Relaxed structures: Immm Nb3B4(001) on Fm-3m K2PdCl6(110)

6 cells of Nb3B4(001) on 1 of K2PdCl6(110), with [010] along [1-10]; the film is strained by +3.1% and +2.1% in the plane and −1.1% along its normal. The learned potential PET-MAD placed the film on the substrate, for up to three pairs of terminations. DFT then relaxed up to 6 Å on each side of the interface, with the rest of the substrate held and the rest of the film rigid, and the same atoms of each slab alone.

The interface (48 B, 42 Cl, 14 K, 36 Nb and 7 Pd atoms), relaxed in r2SCAN+rVV10:
147
Lattice="6.8025 0 0 0 9.6202 0 0 0 51.2" pbc="T T F"
Cl 1.656 9.618 6.642
Cl 5.132 9.614 6.651
Pd 6.799 0.001 8.247
Cl 6.799 2.328 8.258
Cl 6.799 7.295 8.269
K 3.401 2.217 8.432
K 3.4 7.41 8.43
Cl 1.621 0.005 9.927
Cl 5.181 0.003 9.93
Cl 1.77 4.808 9.987
Cl 5.024 4.808 9.981
K 6.802 2.396 11.669
Cl 3.398 2.49 11.678
Pd 3.4 4.81 11.652
Cl 3.401 7.13 11.674
K 6.802 7.227 11.669
Cl 1.76 4.81 13.299
Cl 5.043 4.81 13.299
Cl 1.642 0 13.417
Cl 5.161 0 13.417
Pd 0 0 15.059
Cl 0 2.322 15.059
K 3.401 2.405 15.059
K 3.401 7.215 15.059
Cl 0 7.299 15.059
Cl 1.642 0 16.701
Cl 5.161 0 16.701
Cl 1.76 4.81 16.819
Cl 5.043 4.81 16.819
K 0 2.405 18.46
Cl 3.401 2.488 18.46
Pd 3.401 4.81 18.46
Cl 3.401 7.132 18.46
K 0 7.215 18.46
Cl 1.76 4.81 20.102
Cl 5.043 4.81 20.102
Cl 1.642 0 20.22
Cl 5.161 0 20.22
Pd 0 0 21.862
Cl 0 2.322 21.862
K 3.401 2.405 21.862
K 3.401 7.215 21.862
Cl 0 7.299 21.862
Cl 1.642 0 23.503
Cl 5.161 0 23.503
Cl 1.76 4.81 23.621
Cl 5.043 4.81 23.621
K 6.797 7.197 25.05
K 6.786 2.424 25.063
Cl 3.398 2.486 25.241
Cl 3.4 7.144 25.22
Pd 3.394 4.816 25.305
Cl 1.657 4.833 26.998
Cl 5.067 4.819 27.068
Cl 1.599 0.049 27.221
Cl 5.174 0.023 27.336
K 3.279 2.443 28.227
K 3.37 7.229 28.2
Pd 0.048 9.34 28.904
Cl 5.168 8.877 30.533
Cl 1.834 9.18 30.504
Cl 5.33 2.751 30.56
Cl 1.787 5.664 30.556
Nb 5.23 0.989 32.55
Nb 1.82 7.429 32.548
Nb 1.816 0.943 32.642
Nb 5.24 4.165 32.641
Nb 1.82 4.254 32.64
Nb 5.243 7.472 32.645
B 0.184 2.601 33.35
B 3.472 2.599 33.332
B 0.07 5.816 33.347
B 3.587 5.819 33.337
B 0.126 9.019 33.379
B 3.525 9.019 33.373
B 0.117 1.005 34.238
B 3.533 1.006 34.225
B 0.128 4.209 34.247
B 3.529 4.209 34.234
B 0.138 7.414 34.239
B 3.523 7.412 34.224
Nb 1.831 2.605 35.19
Nb 5.227 2.614 35.154
Nb 1.83 5.804 35.154
Nb 5.226 5.814 35.191
Nb 1.83 9.017 35.165
Nb 5.225 9.023 35.165
B 0.124 1.004 36.061
B 3.53 1.005 36.058
B 0.127 4.209 36.063
B 3.528 4.209 36.059
B 0.13 7.414 36.061
B 3.526 7.414 36.058
B 0.12 2.605 37.022
B 3.534 2.605 37.022
B 0.134 5.814 37.022
B 3.522 5.813 37.022
B 0.127 9.019 37.022
B 3.528 9.019 37.023
Nb 1.828 1.002 37.731
Nb 5.229 1.002 37.731
Nb 1.828 4.209 37.731
Nb 5.229 4.209 37.731
Nb 1.828 7.416 37.731
Nb 5.229 7.416 37.731
Nb 0.126 2.606 39.556
Nb 3.528 2.606 39.556
Nb 0.126 5.812 39.556
Nb 3.528 5.812 39.556
Nb 0.126 9.019 39.556
Nb 3.528 9.019 39.556
B 1.827 1.001 40.26
B 5.228 1.001 40.26
B 1.827 4.208 40.26
B 5.228 4.208 40.26
B 1.827 7.414 40.26
B 5.228 7.414 40.26
B 1.826 2.605 41.212
B 5.227 2.605 41.212
B 1.826 5.811 41.212
B 5.227 5.811 41.212
B 1.826 9.018 41.212
B 5.227 9.018 41.212
Nb 0.127 1.001 42.116
Nb 3.528 1.001 42.116
Nb 0.127 4.208 42.116
Nb 3.528 4.208 42.116
Nb 0.127 7.414 42.116
Nb 3.528 7.414 42.116
B 1.826 2.605 42.993
B 5.228 2.605 42.993
B 1.826 5.812 42.993
B 5.228 5.812 42.993
B 1.826 9.018 42.993
B 5.228 9.018 42.993
B 1.825 1 43.927
B 5.227 1 43.927
B 1.825 4.207 43.927
B 5.227 4.207 43.927
B 1.825 7.414 43.927
B 5.227 7.414 43.927
Nb 0.126 2.603 44.601
Nb 3.527 2.603 44.601
Nb 0.126 5.81 44.601
Nb 3.527 5.81 44.601
Nb 0.126 9.017 44.601
Nb 3.527 9.017 44.601

The strained slab of Immm Nb3B4(001) alone (48 B and 36 Nb atoms), relaxed in r2SCAN+rVV10:
84
Lattice="6.8025 0 0 0 9.6202 0 0 0 25.6" pbc="T T F"
Nb 1.822 1.006 6.84
Nb 5.223 1.006 6.84
Nb 1.822 4.213 6.84
Nb 5.223 4.213 6.84
Nb 1.822 7.42 6.84
Nb 5.223 7.419 6.84
B 0.121 2.609 7.476
B 3.523 2.609 7.476
B 0.121 5.816 7.476
B 3.523 5.816 7.476
B 0.121 9.023 7.476
B 3.523 9.023 7.476
B 0.121 1.006 8.398
B 3.523 1.006 8.398
B 0.121 4.213 8.398
B 3.523 4.213 8.398
B 0.121 7.42 8.398
B 3.523 7.42 8.398
Nb 1.822 2.61 9.327
Nb 5.223 2.61 9.327
Nb 1.822 5.817 9.327
Nb 5.223 5.817 9.327
Nb 1.822 9.023 9.327
Nb 5.223 9.023 9.327
B 0.121 1.006 10.223
B 3.523 1.006 10.223
B 0.121 4.213 10.223
B 3.523 4.213 10.223
B 0.121 7.42 10.223
B 3.523 7.42 10.223
B 0.121 2.61 11.181
B 3.523 2.61 11.181
B 0.121 5.816 11.181
B 3.523 5.816 11.181
B 0.121 9.023 11.181
B 3.523 9.023 11.181
Nb 1.822 1.006 11.887
Nb 5.223 1.006 11.887
Nb 1.822 4.213 11.887
Nb 5.223 4.213 11.887
Nb 1.822 7.42 11.887
Nb 5.223 7.42 11.887
Nb 0.121 2.61 13.712
Nb 3.522 2.61 13.712
Nb 0.121 5.816 13.712
Nb 3.522 5.816 13.712
Nb 0.121 9.023 13.712
Nb 3.522 9.023 13.712
B 1.821 1.005 14.416
B 5.223 1.005 14.416
B 1.821 4.211 14.416
B 5.223 4.211 14.416
B 1.821 7.418 14.416
B 5.223 7.418 14.416
B 1.821 2.608 15.368
B 5.222 2.608 15.368
B 1.821 5.815 15.368
B 5.222 5.815 15.368
B 1.821 9.022 15.368
B 5.222 9.022 15.368
Nb 0.121 1.005 16.272
Nb 3.522 1.005 16.272
Nb 0.121 4.212 16.272
Nb 3.522 4.212 16.272
Nb 0.121 7.418 16.272
Nb 3.522 7.418 16.272
B 1.821 2.609 17.149
B 5.222 2.609 17.149
B 1.821 5.816 17.149
B 5.222 5.816 17.149
B 1.821 9.022 17.149
B 5.222 9.022 17.149
B 1.82 1.004 18.083
B 5.221 1.004 18.083
B 1.82 4.211 18.083
B 5.221 4.211 18.083
B 1.82 7.418 18.083
B 5.221 7.418 18.083
Nb 0.12 2.607 18.757
Nb 3.522 2.607 18.757
Nb 0.12 5.814 18.757
Nb 3.522 5.814 18.757
Nb 0.12 9.021 18.757
Nb 3.522 9.021 18.757
